Relaxed crystal structures

Y2NiP2 (P63/mmc), relaxed in r2SCAN:
{"group": "P6_3/mmc", "cell": {"a": 3.936, "c": 14.249}, "sites": [["Y", "4f", "1/3", "2/3", 0.6154], ["Ni", "2b", 0, 0, 0.25], ["P", "2a", 0, 0, 0], ["P", "2c", "1/3", "2/3", 0.25]]}

PrZn2P2 (P-3m1), relaxed in r2SCAN:
{"group": "P-3m1", "cell": {"a": 4.095, "c": 6.776}, "sites": [["Pr", "1a", 0, 0, 0], ["Zn", "2d", "1/3", "2/3", 0.3586], ["P", "2d", "1/3", "2/3", 0.7247]]}

Au2As2P (C2/m), relaxed in r2SCAN:
{"group": "C2/m", "cell": {"a": 6.108, "b": 15.218, "c": 4.922, "beta": 108.49}, "sites": [["Au", "4e", 0.25, 0.25, 0], ["Au", "4h", 0, 0.1031, 0.5], ["P", "4i", 0.3188, 0, 0.0081], ["As", "8j", 0.1831, 0.3791, 0.6943]]}

CsPt2P2 (C2/m), relaxed in r2SCAN:
{"group": "C2/m", "cell": {"a": 5.532, "b": 6.647, "c": 7.122, "beta": 109.46}, "sites": [["Cs", "2a", 0, 0, 0], ["Pt", "4h", 0, 0.2071, 0.5], ["P", "4i", 0.3665, 0, 0.6392]]}
